Relaxed structures from a DFT study of Zn on Ir's site at the 1/2⟨110⟩ 60° dislocation in Ir (Fm-3m)

They can include metastable forms and reference structures, such as a clean host or a free molecule. Learned potentials proposed many of the starting structures, and made any amorphous part.

The defect in the dipole's cell (Ir629Zn), relaxed in PBEsol with the first 429 atoms held:
630
Lattice="41.2196 0 -0.6772 1.2199 26.5685 0.7014 0 0 8.1259" pbc="T T T"
Ir 34.02 0.874 -0.262
Ir 29.19 1.041 -0.292
Ir 24.336 1.26 -0.314
Ir 38.848 0.854 -0.192
Ir 35.643 3.057 -0.193
Ir 30.854 3.17 -0.224
Ir 26.027 3.374 -0.24
Ir 32.51 5.323 -0.163
Ir 27.737 5.492 -0.171
Ir 22.82 5.698 -0.175
Ir 40.429 3.069 -0.131
Ir 37.247 5.254 -0.142
Ir 34.148 7.5 -0.118
Ir 38.822 7.468 -0.115
Ir 29.502 7.641 -0.119
Ir 24.94 7.872 -0.109
Ir 20.484 8.04 -0.073
Ir 35.735 9.694 -0.085
Ir 40.367 9.702 -0.11
Ir 31.114 9.81 -0.072
Ir 26.536 10.019 -0.053
Ir 37.292 11.902 -0.063
Ir 38.824 14.131 -0.053
Ir 40.341 16.377 -0.074
Ir 41.806 18.627 -0.056
Ir 16.011 7.983 0.024
Ir 32.693 11.983 -0.032
Ir 28.119 12.183 -0.007
Ir 34.266 14.157 0.003
Ir 29.71 14.351 0.036
Ir 35.823 16.353 0.028
Ir 31.289 16.51 0.081
Ir 37.31 18.581 0.092
Ir 32.864 18.65 0.14
Ir 28.342 18.902 0.157
Ir 35.217 20.875 0.216
Ir 30.177 21.048 0.21
Ir 11.497 7.925 0.259
Ir 40.238 20.882 0.269
Ir 36.831 23.016 0.337
Ir 31.897 23.159 0.285
Ir 27.056 23.379 0.269
Ir 28.732 25.497 0.338
Ir 8.376 9.992 0.387
Ir 5.27 12.09 0.448
Ir 6.76 14.384 0.36
Ir 3.665 16.476 0.445
Ir 38.463 25.213 0.425
Ir 33.594 25.281 0.363
Ir 2.274 7.549 0.544
Ir 6.922 7.704 0.468
Ir 3.773 9.811 0.503
Ir 2.172 14.21 0.516
Ir 41.779 23.073 0.463
Ir 2.463 0.949 0.604
Ir 3.997 3.19 0.607
Ir 0.762 5.301 0.563
Ir 5.506 5.436 0.586
Ir 0.671 11.952 0.553
Ir 7.292 1.122 0.678
Ir 8.803 3.365 0.669
Ir 10.305 5.602 0.677
Ir 13.699 3.519 0.879
Ir 21.9 1.357 1.022
Ir 18.641 3.585 1.041
Ir 36.431 0.846 1.119
Ir 31.609 0.943 1.074
Ir 26.766 1.15 1.052
Ir 33.252 3.097 1.143
Ir 28.447 3.265 1.122
Ir 23.597 3.489 1.104
Ir 15.245 5.711 1.092
Ir 38.034 3.048 1.187
Ir 34.88 5.274 1.2
Ir 39.614 5.263 1.228
Ir 30.131 5.398 1.186
Ir 25.317 5.599 1.183
Ir 20.22 5.746 1.175
Ir 36.484 7.469 1.239
Ir 41.159 7.496 1.235
Ir 31.819 7.558 1.235
Ir 27.206 7.746 1.238
Ir 18.258 8.008 1.315
Ir 22.705 7.995 1.259
Ir 33.421 9.737 1.276
Ir 38.051 9.682 1.26
Ir 28.818 9.905 1.289
Ir 24.265 10.141 1.319
Ir 34.992 11.925 1.309
Ir 39.591 11.913 1.266
Ir 30.401 12.073 1.334
Ir 36.546 14.123 1.334
Ir 41.104 14.159 1.255
Ir 38.084 16.353 1.338
Ir 3.972 20.985 1.343
Ir 2.131 25.277 1.271
Ir 25.842 12.299 1.363
Ir 31.987 14.239 1.375
Ir 27.432 14.466 1.405
Ir 33.558 16.403 1.414
Ir 39.549 18.618 1.397
Ir 5.482 23.209 1.39
Ir 6.988 25.452 1.382
Ir 13.752 7.978 1.495
Ir 29.015 16.632 1.451
Ir 35.088 18.574 1.476
Ir 30.62 18.785 1.506
Ir 32.638 20.94 1.566
Ir 37.769 20.859 1.583
Ir 27.77 21.151 1.564
Ir 29.471 23.274 1.63
Ir 9.222 7.81 1.74
Ir 10.664 10.097 1.656
Ir 7.565 12.187 1.735
Ir 5.95 16.577 1.71
Ir 39.316 23.04 1.737
Ir 34.341 23.053 1.656
Ir 36.027 25.218 1.743
Ir 31.159 25.386 1.703
Ir 26.309 25.604 1.682
Ir 6.079 9.893 1.807
Ir 4.466 14.286 1.794
Ir 40.907 25.24 1.843
Ir 0.049 0.886 1.904
Ir 1.602 3.119 1.934
Ir 3.131 5.362 1.928
Ir 4.603 7.618 1.871
Ir 1.461 9.747 1.895
Ir 2.972 12.011 1.86
Ir 1.386 16.41 1.887
Ir 2.84 18.652 1.851
Ir 4.875 1.031 1.997
Ir 6.399 3.274 1.99
Ir 7.892 5.521 1.958
Ir 11.224 3.461 2.081
Ir 16.165 3.555 2.34
Ir 12.782 5.647 2.277
Ir 34.02 0.874 2.447
Ir 29.19 1.041 2.416
Ir 24.336 1.26 2.395
Ir 21.138 3.581 2.435
Ir 1.477 20.935 2.418
Ir 38.848 0.854 2.517
Ir 35.643 3.057 2.515
Ir 30.854 3.17 2.485
Ir 26.027 3.374 2.469
Ir 32.51 5.323 2.546
Ir 27.737 5.492 2.538
Ir 17.706 5.741 2.507
Ir 22.82 5.698 2.534
Ir 40.429 3.069 2.577
Ir 37.247 5.254 2.567
Ir 34.148 7.5 2.59
Ir 38.822 7.468 2.594
Ir 29.502 7.641 2.589
Ir 24.94 7.872 2.6
Ir 20.484 8.04 2.636
Ir 35.735 9.694 2.624
Ir 40.367 9.702 2.598
Ir 31.114 9.81 2.636
Ir 37.292 11.902 2.645
Ir 40.341 16.377 2.635
Ir 16.011 7.983 2.732
Ir 26.536 10.019 2.656
Ir 32.693 11.983 2.677
Ir 28.119 12.183 2.702
Ir 38.824 14.131 2.655
Ir 34.266 14.157 2.712
Ir 29.71 14.351 2.745
Ir 35.823 16.353 2.737
Ir 41.806 18.627 2.653
Ir 3.046 23.114 2.665
Ir 4.559 25.355 2.693
Ir 31.289 16.51 2.79
Ir 37.31 18.581 2.8
Ir 32.864 18.65 2.849
Ir 28.342 18.902 2.866
Ir 35.217 20.875 2.925
Ir 30.177 21.048 2.919
Ir 11.497 7.925 2.968
Ir 40.238 20.882 2.977
Ir 36.831 23.016 3.045
Ir 31.897 23.159 2.993
Ir 27.056 23.379 2.977
Ir 28.732 25.497 3.046
Ir 8.376 9.992 3.096
Ir 6.76 14.384 3.069
Ir 5.106 18.754 3.079
Ir 38.463 25.213 3.134
Ir 33.594 25.281 3.072
Ir 6.922 7.704 3.177
Ir 3.773 9.811 3.212
Ir 5.27 12.09 3.156
Ir 2.172 14.21 3.225
Ir 3.665 16.476 3.154
Ir 41.779 23.073 3.171
Ir 2.463 0.949 3.312
Ir 3.997 3.19 3.316
Ir 0.762 5.301 3.272
Ir 5.506 5.436 3.295
Ir 2.274 7.549 3.253
Ir 0.671 11.952 3.262
Ir 7.292 1.122 3.386
Ir 8.803 3.365 3.377
Ir 10.305 5.602 3.386
Ir 13.699 3.519 3.587
Ir 21.9 1.357 3.731
Ir 18.641 3.585 3.749
Ir 36.431 0.846 3.828
Ir 31.609 0.943 3.783
Ir 26.766 1.15 3.761
Ir 28.447 3.265 3.831
Ir 23.597 3.489 3.813
Ir 15.245 5.711 3.801
Ir 38.034 3.048 3.895
Ir 33.252 3.097 3.852
Ir 34.88 5.274 3.908
Ir 39.614 5.263 3.937
Ir 30.131 5.398 3.894
Ir 25.317 5.599 3.892
Ir 20.22 5.746 3.883
Ir 36.484 7.469 3.947
Ir 41.159 7.496 3.944
Ir 31.819 7.558 3.943
Ir 27.206 7.746 3.947
Ir 18.258 8.008 4.023
Ir 22.705 7.995 3.968
Ir 33.421 9.737 3.985
Ir 38.051 9.682 3.968
Ir 28.818 9.905 3.998
Ir 24.265 10.141 4.028
Ir 34.992 11.925 4.018
Ir 39.591 11.913 3.974
Ir 30.401 12.073 4.043
Ir 36.546 14.123 4.043
Ir 41.104 14.159 3.963
Ir 38.084 16.353 4.047
Ir 2.131 25.277 3.98
Ir 25.842 12.299 4.071
Ir 31.987 14.239 4.084
Ir 27.432 14.466 4.114
Ir 33.558 16.403 4.122
Ir 39.549 18.618 4.106
Ir 3.972 20.985 4.051
Ir 5.482 23.209 4.098
Ir 6.988 25.452 4.091
Ir 13.752 7.978 4.203
Ir 29.015 16.632 4.16
Ir 35.088 18.574 4.184
Ir 30.62 18.785 4.215
Ir 32.638 20.94 4.275
Ir 37.769 20.859 4.292
Ir 27.77 21.151 4.273
Ir 29.471 23.274 4.339
Ir 9.222 7.81 4.449
Ir 10.664 10.097 4.365
Ir 7.565 12.187 4.444
Ir 5.95 16.577 4.419
Ir 39.316 23.04 4.446
Ir 34.341 23.053 4.365
Ir 31.159 25.386 4.411
Ir 26.309 25.604 4.39
Ir 6.079 9.893 4.516
Ir 4.466 14.286 4.503
Ir 36.027 25.218 4.452
Ir 0.049 0.886 4.613
Ir 1.602 3.119 4.642
Ir 3.131 5.362 4.637
Ir 4.603 7.618 4.579
Ir 1.461 9.747 4.604
Ir 2.972 12.011 4.569
Ir 1.386 16.41 4.595
Ir 2.84 18.652 4.56
Ir 40.907 25.24 4.552
Ir 4.875 1.031 4.705
Ir 6.399 3.274 4.699
Ir 7.892 5.521 4.667
Ir 11.224 3.461 4.79
Ir 16.165 3.555 5.048
Ir 12.782 5.647 4.985
Ir 29.19 1.041 5.125
Ir 24.336 1.26 5.103
Ir 21.138 3.581 5.144
Ir 1.477 20.935 5.127
Ir 34.02 0.874 5.156
Ir 38.848 0.854 5.226
Ir 35.643 3.057 5.224
Ir 30.854 3.17 5.194
Ir 26.027 3.374 5.178
Ir 27.737 5.492 5.246
Ir 17.706 5.741 5.216
Ir 22.82 5.698 5.243
Ir 40.429 3.069 5.286
Ir 32.51 5.323 5.254
Ir 37.247 5.254 5.275
Ir 34.148 7.5 5.299
Ir 38.822 7.468 5.302
Ir 29.502 7.641 5.298
Ir 24.94 7.872 5.308
Ir 20.484 8.04 5.344
Ir 35.735 9.694 5.333
Ir 40.367 9.702 5.307
Ir 31.114 9.81 5.345
Ir 40.341 16.377 5.343
Ir 16.011 7.983 5.441
Ir 26.536 10.019 5.365
Ir 37.292 11.902 5.354
Ir 32.693 11.983 5.385
Ir 28.119 12.183 5.411
Ir 38.824 14.131 5.364
Ir 34.266 14.157 5.42
Ir 35.823 16.353 5.446
Ir 41.806 18.627 5.361
Ir 3.046 23.114 5.374
Ir 4.559 25.355 5.402
Ir 29.71 14.351 5.454
Ir 31.289 16.51 5.499
Ir 37.31 18.581 5.509
Ir 32.864 18.65 5.557
Ir 28.342 18.902 5.574
Ir 35.217 20.875 5.634
Ir 30.177 21.048 5.628
Ir 11.497 7.925 5.676
Ir 40.238 20.882 5.686
Ir 31.897 23.159 5.702
Ir 27.056 23.379 5.686
Ir 8.376 9.992 5.804
Ir 6.76 14.384 5.778
Ir 5.106 18.754 5.788
Ir 36.831 23.016 5.754
Ir 38.463 25.213 5.842
Ir 33.594 25.281 5.78
Ir 28.732 25.497 5.755
Ir 6.922 7.704 5.885
Ir 3.773 9.811 5.921
Ir 5.27 12.09 5.865
Ir 2.172 14.21 5.933
Ir 3.665 16.476 5.862
Ir 41.779 23.073 5.88
Ir 2.463 0.949 6.021
Ir 3.997 3.19 6.024
Ir 0.762 5.301 5.981
Ir 5.506 5.436 6.003
Ir 2.274 7.549 5.961
Ir 0.671 11.952 5.971
Ir 7.292 1.122 6.095
Ir 8.803 3.365 6.086
Ir 10.305 5.602 6.094
Ir 13.699 3.519 6.296
Ir 21.9 1.357 6.439
Ir 36.431 0.846 6.537
Ir 31.609 0.943 6.492
Ir 26.766 1.15 6.47
Ir 28.447 3.265 6.539
Ir 23.597 3.489 6.521
Ir 18.641 3.585 6.458
Ir 15.245 5.711 6.509
Ir 38.034 3.048 6.604
Ir 33.252 3.097 6.561
Ir 34.88 5.274 6.617
Ir 39.614 5.263 6.645
Ir 30.131 5.398 6.603
Ir 25.317 5.599 6.6
Ir 20.22 5.746 6.592
Ir 36.484 7.469 6.656
Ir 41.159 7.496 6.652
Ir 31.819 7.558 6.652
Ir 27.206 7.746 6.655
Ir 18.258 8.008 6.732
Ir 22.705 7.995 6.677
Ir 33.421 9.737 6.694
Ir 38.051 9.682 6.677
Ir 28.818 9.905 6.707
Ir 24.265 10.141 6.737
Ir 34.992 11.925 6.726
Ir 39.591 11.913 6.683
Ir 41.104 14.159 6.672
Ir 2.131 25.277 6.689
Ir 30.401 12.073 6.752
Ir 25.842 12.299 6.78
Ir 36.546 14.123 6.752
Ir 31.987 14.239 6.792
Ir 27.432 14.466 6.823
Ir 33.558 16.403 6.831
Ir 38.084 16.353 6.755
Ir 39.549 18.618 6.814
Ir 3.972 20.985 6.76
Ir 5.482 23.209 6.807
Ir 6.988 25.452 6.799
Ir 13.752 7.978 6.912
Ir 29.015 16.632 6.869
Ir 35.088 18.574 6.893
Ir 30.62 18.785 6.923
Ir 32.638 20.94 6.983
Ir 37.769 20.859 7.001
Ir 27.77 21.151 6.981
Ir 29.471 23.274 7.048
Ir 10.664 10.097 7.074
Ir 5.95 16.577 7.128
Ir 34.341 23.053 7.074
Ir 31.159 25.386 7.12
Ir 26.309 25.604 7.099
Ir 9.222 7.81 7.158
Ir 6.079 9.893 7.224
Ir 7.565 12.187 7.153
Ir 4.466 14.286 7.211
Ir 39.316 23.04 7.155
Ir 36.027 25.218 7.16
Ir 0.049 0.886 7.322
Ir 3.131 5.362 7.346
Ir 4.603 7.618 7.288
Ir 1.461 9.747 7.313
Ir 2.972 12.011 7.277
Ir 1.386 16.41 7.304
Ir 2.84 18.652 7.269
Ir 40.907 25.24 7.261
Ir 4.875 1.031 7.414
Ir 1.602 3.119 7.351
Ir 6.399 3.274 7.407
Ir 7.892 5.521 7.376
Ir 11.224 3.461 7.498
Ir 12.782 5.647 7.694
Ir 16.165 3.555 7.757
Ir 1.477 20.935 7.836
Ir 21.138 3.581 7.852
Ir 17.706 5.741 7.925
Ir 3.046 23.114 8.083
Ir 4.559 25.355 8.11
Ir 5.106 18.754 8.497
Ir 21.997 10.23 -0.011
Ir 23.564 12.403 0.024
Ir 17.475 10.245 0.074
Ir 19.001 12.5 0.07
Ir 25.146 14.57 0.064
Ir 15.953 14.685 0.139
Ir 20.553 14.696 0.09
Ir 26.726 16.74 0.108
Ir 22.118 16.887 0.119
Ir 12.946 10.178 0.213
Ir 14.444 12.432 0.158
Ir 11.352 14.57 0.23
Ir 23.699 19.075 0.159
Ir 25.382 21.24 0.206
Ir 9.859 12.287 0.304
Ir 23.893 25.695 0.314
Ir 12.146 1.303 0.774
Ir 17.028 1.386 0.948
Ir 19.733 10.26 1.377
Ir 21.284 12.468 1.397
Ir 22.85 14.65 1.431
Ir 15.215 10.219 1.49
Ir 16.724 12.464 1.462
Ir 13.652 14.637 1.534
Ir 18.252 14.701 1.464
Ir 24.427 16.827 1.468
Ir 15.176 16.901 1.52
Ir 19.8 16.924 1.479
Ir 12.036 19.035 1.538
Ir 26.035 19 1.512
Ir 16.707 19.13 1.506
Ir 21.385 19.122 1.512
Ir 8.788 21.141 1.481
Ir 13.542 21.283 1.504
Ir 18.265 21.344 1.538
Ir 10.292 23.388 1.457
Ir 15.079 23.525 1.516
Ir 11.82 25.63 1.455
Ir 12.153 12.372 1.579
Ir 9.053 14.483 1.645
Ir 10.545 16.766 1.585
Ir 7.399 18.868 1.625
Ir 23.009 21.308 1.555
Ir 24.653 23.468 1.613
Ir 19.866 23.556 1.58
Ir 16.653 25.745 1.566
Ir 21.483 25.749 1.647
Ir 9.72 1.217 2.072
Ir 14.584 1.353 2.225
Ir 19.47 1.398 2.348
Ir 21.997 10.23 2.698
Ir 23.564 12.403 2.733
Ir 17.475 10.245 2.783
Ir 19.005 12.482 2.778
Ir 25.146 14.57 2.772
Ir 15.953 14.682 2.848
Ir 20.549 14.697 2.8
Ir 26.727 16.741 2.816
Ir 17.486 16.914 2.846
Ir 22.115 16.891 2.829
Ir 6.396 21.055 2.808
Ir 11.169 21.219 2.849
Ir 7.888 23.301 2.78
Ir 12.69 23.462 2.838
Ir 9.407 25.544 2.773
Ir 12.945 10.178 2.922
Ir 14.444 12.429 2.866
Ir 11.349 14.569 2.938
Ir 12.856 16.84 2.897
Ir 9.709 18.96 2.923
Ir 14.369 19.092 2.874
Ir 19.049 19.142 2.862
Ir 23.717 19.074 2.868
Ir 25.382 21.241 2.915
Ir 15.905 21.338 2.871
Ir 20.638 21.343 2.9
Ir 17.474 23.554 2.905
Ir 14.232 25.703 2.858
Ir 9.859 12.286 3.013
Ir 8.244 16.679 2.994
Ir 22.26 23.53 2.953
Ir 23.893 25.696 3.022
Ir 19.07 25.764 2.969
Ir 12.146 1.303 3.485
Ir 17.028 1.386 3.657
Ir 19.733 10.259 4.088
Ir 21.284 12.47 4.106
Ir 22.851 14.65 4.139
Ir 15.216 10.219 4.199
Ir 16.726 12.469 4.17
Ir 13.649 14.631 4.242
Ir 18.249 14.705 4.174
Ir 24.426 16.827 4.177
Ir 15.166 16.881 4.221
Ir 19.792 16.929 4.191
Ir 12.039 19.033 4.243
Ir 26.036 19.001 4.222
Zn 16.709 19.138 4.217
Ir 21.381 19.124 4.22
Ir 8.79 21.141 4.19
Ir 13.55 21.278 4.214
Ir 18.281 21.364 4.24
Ir 10.291 23.388 4.165
Ir 15.083 23.523 4.223
Ir 11.821 25.628 4.164
Ir 12.157 12.379 4.287
Ir 10.547 16.769 4.292
Ir 7.399 18.868 4.335
Ir 23.005 21.306 4.263
Ir 24.652 23.468 4.322
Ir 19.872 23.563 4.289
Ir 16.652 25.742 4.274
Ir 9.054 14.483 4.354
Ir 21.476 25.743 4.355
Ir 9.719 1.218 4.78
Ir 14.584 1.353 4.934
Ir 19.469 1.398 5.056
Ir 21.997 10.23 5.407
Ir 23.564 12.403 5.442
Ir 17.474 10.245 5.492
Ir 19.005 12.481 5.486
Ir 25.146 14.57 5.481
Ir 20.549 14.697 5.508
Ir 26.727 16.741 5.525
Ir 22.115 16.891 5.537
Ir 6.396 21.055 5.517
Ir 7.888 23.301 5.489
Ir 12.69 23.462 5.546
Ir 9.408 25.544 5.481
Ir 12.945 10.178 5.63
Ir 14.444 12.429 5.577
Ir 11.349 14.569 5.649
Ir 15.953 14.682 5.556
Ir 12.857 16.84 5.604
Ir 17.485 16.918 5.554
Ir 9.709 18.96 5.631
Ir 14.367 19.092 5.581
Ir 19.048 19.144 5.572
Ir 23.717 19.074 5.576
Ir 11.169 21.219 5.558
Ir 25.382 21.241 5.624
Ir 15.904 21.34 5.581
Ir 20.638 21.344 5.606
Ir 17.474 23.554 5.612
Ir 14.232 25.702 5.566
Ir 9.859 12.286 5.721
Ir 8.244 16.679 5.702
Ir 22.261 23.53 5.664
Ir 23.893 25.696 5.731
Ir 19.07 25.764 5.68
Ir 12.147 1.303 6.194
Ir 17.028 1.386 6.366
Ir 19.732 10.26 6.798
Ir 21.284 12.468 6.815
Ir 22.85 14.65 6.847
Ir 15.215 10.218 6.907
Ir 16.725 12.463 6.878
Ir 13.652 14.637 6.949
Ir 18.251 14.702 6.881
Ir 24.427 16.827 6.885
Ir 15.177 16.9 6.922
Ir 19.798 16.924 6.901
Ir 26.035 19.001 6.932
Ir 16.707 19.132 6.93
Ir 21.384 19.122 6.926
Ir 8.788 21.142 6.898
Ir 13.541 21.283 6.925
Ir 18.265 21.344 6.94
Ir 10.292 23.387 6.873
Ir 15.079 23.525 6.93
Ir 11.82 25.63 6.872
Ir 12.153 12.371 6.997
Ir 10.545 16.766 7.001
Ir 7.4 18.868 7.045
Ir 12.035 19.035 6.952
Ir 23.009 21.308 6.971
Ir 24.653 23.468 7.03
Ir 19.866 23.556 6.996
Ir 16.654 25.745 6.982
Ir 9.054 14.484 7.062
Ir 21.483 25.749 7.065
Ir 9.719 1.217 7.489
Ir 14.581 1.354 7.642
Ir 19.469 1.397 7.765
Ir 6.396 21.055 8.225
Ir 7.888 23.301 8.198
Ir 9.407 25.544 8.19
Ir 12.859 16.841 8.313
Ir 17.488 16.923 8.264
Ir 9.726 18.96 8.339
Ir 14.372 19.097 8.289
Ir 19.043 19.139 8.281
Ir 11.164 21.223 8.266
Ir 15.903 21.33 8.288
Ir 20.636 21.342 8.316
Ir 12.684 23.464 8.255
Ir 17.474 23.551 8.322
Ir 14.242 25.686 8.276
Ir 8.243 16.681 8.411
Ir 22.257 23.529 8.371
Ir 19.069 25.761 8.387

The defect in the perfect supercell (Ir242Zn), relaxed in PBEsol with the first 39 atoms held:
243
Lattice="21.1117 0 1.3543 11.7287 19.9043 1.3543 0 0 8.1259" pbc="T T T"
Ir 7.037 6.635 1.354
Ir 8.601 8.846 1.354
Ir 7.819 4.423 2.709
Ir 9.383 6.635 2.709
Ir 6.255 8.846 2.709
Ir 10.947 8.846 2.709
Ir 17.202 11.058 2.709
Ir 21.894 11.058 2.709
Ir 18.766 13.27 2.709
Ir 20.33 15.481 2.709
Ir 7.037 6.635 4.063
Ir 8.601 8.846 4.063
Ir 19.548 11.058 4.063
Ir 24.239 11.058 4.063
Ir 21.112 13.27 4.063
Ir 7.819 4.423 5.417
Ir 9.383 6.635 5.417
Ir 6.255 8.846 5.417
Ir 10.947 8.846 5.417
Ir 17.202 11.058 5.417
Ir 21.894 11.058 5.417
Ir 18.766 13.27 5.417
Ir 20.33 15.481 5.417
Ir 7.037 6.635 6.772
Ir 8.601 8.846 6.772
Ir 19.548 11.058 6.772
Ir 24.239 11.058 6.772
Ir 21.112 13.27 6.772
Ir 7.819 4.423 8.126
Ir 9.383 6.635 8.126
Ir 6.255 8.846 8.126
Ir 10.947 8.846 8.126
Ir 17.202 11.058 8.126
Ir 21.894 11.058 8.126
Ir 18.766 13.27 8.126
Ir 20.33 15.481 8.126
Ir 19.548 11.058 9.48
Ir 24.239 11.058 9.48
Ir 21.112 13.27 9.48
Ir 0.006 0.001 0
Ir 2.349 0 1.353
Ir 7.035 -0.001 1.355
Ir 11.726 -0.001 1.354
Ir 16.412 -0.001 1.354
Ir 3.912 2.214 1.353
Ir 8.601 2.211 1.354
Ir 13.295 2.21 1.353
Ir 17.982 2.216 1.355
Ir 5.474 4.424 1.354
Ir 10.166 4.423 1.355
Ir 14.858 4.422 1.354
Ir 11.729 6.634 1.355
Ir 16.419 6.637 1.353
Ir 13.293 8.845 1.353
Ir 10.165 11.057 1.355
Ir 14.855 11.059 1.353
Ir 11.729 13.267 1.354
Ir 13.291 15.482 1.353
Ir 4.676 0 2.709
Ir 9.383 -0.001 2.71
Ir 14.071 0 2.708
Ir 18.767 0.001 2.707
Ir 1.561 2.21 2.708
Ir 6.256 2.211 2.708
Ir 10.946 2.212 2.708
Ir 15.641 2.209 2.71
Ir 20.323 2.201 2.7
Ir 3.126 4.422 2.708
Ir 12.511 4.423 2.707
Ir 17.2 4.427 2.708
Ir 21.893 4.421 2.707
Ir 4.691 6.635 2.708
Ir 14.074 6.635 2.708
Ir 18.767 6.637 2.707
Ir 23.458 6.635 2.709
Ir 15.638 8.846 2.709
Ir 20.33 8.847 2.708
Ir 25.021 8.846 2.708
Ir 7.818 11.057 2.708
Ir 12.51 11.059 2.71
Ir 26.584 11.058 2.708
Ir 9.381 13.267 2.708
Ir 14.074 13.269 2.708
Ir 23.457 13.269 2.709
Ir 28.149 13.267 2.71
Ir 10.948 15.478 2.707
Ir 15.638 15.482 2.708
Ir 25.019 15.48 2.709
Ir 29.713 15.481 2.708
Ir 12.507 17.694 2.711
Ir 17.203 17.693 2.709
Ir 21.894 17.692 2.709
Ir 26.585 17.693 2.707
Ir 31.277 17.686 2.708
Ir 2.349 0 4.063
Ir 7.037 0 4.061
Ir 11.744 -0.001 4.062
Ir 16.422 0.002 4.061
Ir 3.912 2.214 4.063
Ir 8.601 2.212 4.062
Ir 13.291 2.215 4.062
Ir 17.982 2.208 4.063
Ir 5.474 4.423 4.062
Ir 10.165 4.424 4.062
Ir 14.852 4.423 4.062
Ir 19.547 4.42 4.062
Ir 11.729 6.636 4.063
Ir 16.425 6.62 4.063
Ir 21.111 6.633 4.062
Ir 13.292 8.847 4.063
Ir 17.983 8.846 4.062
Ir 22.676 8.847 4.062
Ir 10.166 11.058 4.063
Ir 14.857 11.057 4.063
Ir 11.723 13.284 4.063
Ir 16.42 13.269 4.063
Ir 25.803 13.269 4.064
Ir 13.297 15.481 4.063
Ir 17.983 15.48 4.063
Ir 22.675 15.481 4.063
Ir 27.368 15.482 4.061
Ir 14.858 17.689 4.063
Ir 19.547 17.692 4.063
Ir 24.237 17.69 4.063
Ir 28.938 17.702 4.056
Ir 11.726 19.902 4.064
Ir 0.008 0.001 5.417
Ir 4.694 0.001 5.417
Ir 9.385 0 5.416
Ir 14.071 0 5.417
Ir 18.764 -0.001 5.418
Ir 1.564 2.211 5.418
Ir 6.255 2.212 5.416
Ir 10.946 2.212 5.417
Ir 15.642 2.21 5.414
Ir 20.323 2.202 5.423
Ir 3.13 4.424 5.416
Ir 12.511 4.422 5.418
Ir 17.201 4.426 5.418
Ir 21.893 4.422 5.418
Ir 4.691 6.635 5.417
Ir 14.075 6.635 5.417
Ir 18.768 6.637 5.418
Ir 23.457 6.635 5.416
Ir 15.639 8.845 5.416
Ir 20.33 8.847 5.417
Ir 25.021 8.845 5.417
Ir 7.819 11.057 5.417
Ir 12.51 11.059 5.416
Ir 26.584 11.057 5.417
Ir 9.382 13.267 5.418
Ir 14.075 13.269 5.417
Ir 23.457 13.269 5.417
Ir 28.15 13.271 5.417
Ir 10.949 15.478 5.417
Ir 15.638 15.481 5.418
Ir 25.023 15.482 5.417
Ir 29.714 15.484 5.418
Ir 12.507 17.696 5.415
Ir 17.203 17.693 5.417
Ir 21.893 17.693 5.418
Ir 26.588 17.694 5.417
Ir 31.278 17.696 5.416
Ir 2.346 0.001 6.771
Ir 7.036 0 6.772
Ir 11.726 -0.001 6.772
Ir 16.414 -0.001 6.77
Ir 3.908 2.212 6.771
Ir 8.602 2.211 6.771
Ir 13.295 2.21 6.771
Ir 17.983 2.218 6.771
Ir 5.474 4.424 6.771
Ir 10.164 4.423 6.771
Ir 14.858 4.422 6.772
Ir 19.548 4.423 6.772
Ir 11.729 6.634 6.771
Ir 16.42 6.637 6.772
Ir 21.111 6.637 6.77
Ir 13.293 8.845 6.772
Ir 17.984 8.847 6.771
Ir 22.676 8.847 6.772
Ir 10.164 11.058 6.772
Ir 14.856 11.059 6.772
Ir 11.729 13.267 6.772
Ir 16.42 13.27 6.771
Ir 25.803 13.269 6.771
Ir 13.291 15.482 6.771
Ir 17.983 15.481 6.771
Ir 22.675 15.48 6.772
Ir 27.368 15.482 6.772
Ir 14.854 17.694 6.772
Ir 19.548 17.693 6.771
Ir 24.238 17.69 6.772
Ir 28.938 17.703 6.779
Ir 4.694 0.001 8.125
Ir 9.384 0 8.125
Ir 14.074 -0.002 8.126
Zn 18.766 0.001 8.126
Ir 1.564 2.212 8.124
Ir 6.256 2.212 8.125
Ir 10.948 2.212 8.126
Ir 15.648 2.205 8.124
Ir 20.336 2.22 8.124
Ir 3.13 4.424 8.126
Ir 12.511 4.423 8.125
Ir 17.204 4.423 8.126
Ir 21.897 4.429 8.125
Ir 4.691 6.636 8.125
Ir 14.075 6.634 8.125
Ir 18.766 6.634 8.125
Ir 23.453 6.628 8.125
Ir 15.639 8.846 8.126
Ir 20.33 8.847 8.125
Ir 25.02 8.846 8.126
Ir 7.819 11.057 8.126
Ir 12.51 11.058 8.126
Ir 26.586 11.059 8.126
Ir 9.383 13.271 8.126
Ir 14.074 13.271 8.126
Ir 23.458 13.268 8.126
Ir 28.149 13.267 8.125
Ir 10.944 15.481 8.125
Ir 15.638 15.481 8.126
Ir 25.019 15.481 8.125
Ir 29.713 15.482 8.127
Ir 12.5 17.699 8.126
Ir 17.2 17.693 8.126
Ir 21.893 17.692 8.126
Ir 26.585 17.693 8.127
Ir 31.278 17.689 8.124
Ir 19.548 4.422 9.479
Ir 21.111 6.637 9.481
Ir 17.984 8.847 9.48
Ir 22.674 8.845 9.48
Ir 16.42 13.27 9.481
Ir 25.807 13.276 9.481
Ir 17.985 15.482 9.48
Ir 22.675 15.48 9.48
Ir 27.364 15.476 9.48
Ir 14.854 17.694 9.48
Ir 19.547 17.694 9.48
Ir 24.241 17.692 9.48
Ir 28.925 17.685 9.481
